Relaxed crystal structures

CoGa2Al6 (P-62m), relaxed in r2SCAN:
{"group": "P-62m", "cell": {"a": 6.78, "c": 3.522}, "sites": [["Co", "1a", 0, 0, 0], ["Ga", "2d", "1/3", "2/3", 0.5], ["Al", "3f", 0.3635, 0, 0], ["Al", "3g", 0.7549, 0, 0.5]]}

CoPt3Al4 (Im-3m), relaxed in r2SCAN:
{"group": "Im-3m", "cell": {"a": 6.05}, "sites": [["Co", "2a", 0, 0, 0], ["Pt", "6b", 0, 0.5, 0.5], ["Al", "8c", 0.25, 0.25, 0.25]]}

CoPt2Al2 (I4/mmm), relaxed in r2SCAN:
{"group": "I4/mmm", "cell": {"a": 2.896, "c": 15.993}, "sites": [["Co", "2a", 0, 0, 0], ["Pt", "4e", 0, 0, 0.1827], ["Al", "4e", 0, 0, 0.412]]}

CoIr2Pt2Al4 (I4/mmm), relaxed in r2SCAN:
{"group": "I4/mmm", "cell": {"a": 2.947, "c": 27.751}, "sites": [["Co", "2a", 0, 0, 0], ["Ir", "4e", 0, 0, 0.1034], ["Pt", "4e", 0, 0, 0.2119], ["Al", "4e", 0, 0, 0.4512], ["Al", "4e", 0, 0, 0.3404]]}

CoRu2Pt2Al4 (I4/mmm), relaxed in r2SCAN:
{"group": "I4/mmm", "cell": {"a": 2.946, "c": 27.593}, "sites": [["Co", "2a", 0, 0, 0], ["Ru", "4e", 0, 0, 0.1033], ["Pt", "4e", 0, 0, 0.2121], ["Al", "4e", 0, 0, 0.4495], ["Al", "4e", 0, 0, 0.343]]}

CoIrAl2 (Fm-3m), relaxed in r2SCAN:
{"group": "Fm-3m", "cell": {"a": 5.86}, "sites": [["Co", "4a", 0, 0, 0], ["Ir", "4b", 0.5, 0.5, 0.5], ["Al", "8c", 0.25, 0.25, 0.25]]}

CoPt2Al2 (I4/mmm), relaxed in PBEsol:
{"group": "I4/mmm", "cell": {"a": 2.854, "c": 16.181}, "sites": [["Co", "2a", 0, 0, 0], ["Pt", "4e", 0, 0, 0.1844], ["Al", "4e", 0, 0, 0.4123]]}

CoRuAu4Al3 (Cmcm), relaxed in r2SCAN:
{"group": "Cmcm", "cell": {"a": 4.188, "b": 30.33, "c": 4.188}, "sites": [["Co", "4c", 0, 0.2974, 0.25], ["Ru", "4c", 0, 0.2017, 0.25], ["Al", "4c", 0, 0.75, 0.25], ["Al", "4c", 0, 0.843, 0.25], ["Al", "4c", 0, 0.6571, 0.25], ["Au", "4c", 0, 0.3975, 0.25], ["Au", "4c", 0, 0.1017, 0.25], ["Au", "4c", 0, 0.9668, 0.25], ["Au", "4c", 0, 0.5335, 0.25]]}

CoRuAu2Al3 (Cmcm), no spin, relaxed in r2SCAN:
{"group": "Cmcm", "cell": {"a": 4.237, "b": 21.75, "c": 4.239}, "sites": [["Co", "4c", 0, 0.3161, 0.25], ["Ru", "4c", 0, 0.1837, 0.25], ["Al", "4c", 0, 0.7501, 0.25], ["Al", "4c", 0, 0.8781, 0.25], ["Al", "4c", 0, 0.6221, 0.25], ["Au", "4c", 0, 0.4507, 0.25], ["Au", "4c", 0, 0.0474, 0.25]]}

ReCoAu2Al3 (Cmcm), relaxed in r2SCAN:
{"group": "Cmcm", "cell": {"a": 4.279, "b": 21.897, "c": 4.278}, "sites": [["Co", "4c", 0, 0.3153, 0.25], ["Re", "4c", 0, 0.1841, 0.25], ["Al", "4c", 0, 0.75, 0.25], ["Al", "4c", 0, 0.8774, 0.25], ["Al", "4c", 0, 0.6229, 0.25], ["Au", "4c", 0, 0.4506, 0.25], ["Au", "4c", 0, 0.047, 0.25]]}

CoAu4Al4 (Cmmm), relaxed in r2SCAN:
{"group": "Cmmm", "cell": {"a": 4.22, "b": 15.922, "c": 4.239}, "sites": [["Co", "2a", 0, 0, 0], ["Al", "4i", 0, 0.4197, 0], ["Al", "4j", 0, 0.0799, 0.5], ["Au", "4i", 0, 0.1826, 0], ["Au", "4j", 0, 0.3197, 0.5]]}

CoRuOsAu2Al4 (Cmcm), relaxed in r2SCAN:
{"group": "Cmcm", "cell": {"a": 4.233, "b": 27.914, "c": 4.233}, "sites": [["Ru", "4c", 0, 0.2501, 0.25], ["Co", "4c", 0, 0.3555, 0.25], ["Os", "4c", 0, 0.1442, 0.25], ["Al", "4c", 0, 0.8018, 0.25], ["Al", "4c", 0, 0.6982, 0.25], ["Al", "4c", 0, 0.9033, 0.25], ["Al", "4c", 0, 0.5968, 0.25], ["Au", "4c", 0, 0.4609, 0.25], ["Au", "4c", 0, 0.037, 0.25]]}

CoOs2Au2Al4 (Cmcm), relaxed in r2SCAN:
{"group": "Cmcm", "cell": {"a": 4.239, "b": 27.951, "c": 4.239}, "sites": [["Os", "4c", 0, 0.2499, 0.25], ["Co", "4c", 0, 0.3559, 0.25], ["Os", "4c", 0, 0.1436, 0.25], ["Al", "4c", 0, 0.8025, 0.25], ["Al", "4c", 0, 0.6975, 0.25], ["Al", "4c", 0, 0.9037, 0.25], ["Al", "4c", 0, 0.5964, 0.25], ["Au", "4c", 0, 0.461, 0.25], ["Au", "4c", 0, 0.0368, 0.25]]}

CoOs2Au3Al4 (P4/nmm), relaxed in r2SCAN:
{"group": "P4/nmm", "origin": 1, "cell": {"a": 4.217, "c": 16.113}, "sites": [["Os", "2c", 0, 0.5, -0.0002], ["Co", "2c", 0, 0.5, 0.1838], ["Os", "2c", 0, 0.5, 0.8147], ["Al", "4f", 0, 0, 0.0919], ["Al", "4f", 0, 0, 0.2683], ["Au", "2c", 0, 0.5, 0.3702], ["Au", "2c", 0, 0.5, 0.6273], ["Au", "2b", 0, 0, 0.5]]}

CoOs2Au2Al4 (I4/mmm), relaxed in r2SCAN:
{"group": "I4/mmm", "cell": {"a": 3.024, "c": 27.606}, "sites": [["Co", "2a", 0, 0, 0], ["Os", "4e", 0, 0, 0.1028], ["Au", "4e", 0, 0, 0.212], ["Al", "4e", 0, 0, 0.45], ["Al", "4e", 0, 0, 0.3474]]}

CoOs2Au2Al4 (I4mm), relaxed in r2SCAN:
{"group": "I4mm", "cell": {"a": 3.016, "c": 27.678}, "sites": [["Os", "2a", 0, 0, 0], ["Os", "2a", 0, 0, 0.1086], ["Co", "2a", 0, 0, 0.8961], ["Au", "2a", 0, 0, 0.2174], ["Au", "2a", 0, 0, 0.7936], ["Al", "2a", 0, 0, 0.554], ["Al", "2a", 0, 0, 0.6579], ["Al", "2a", 0, 0, 0.4482], ["Al", "2a", 0, 0, 0.3512]]}
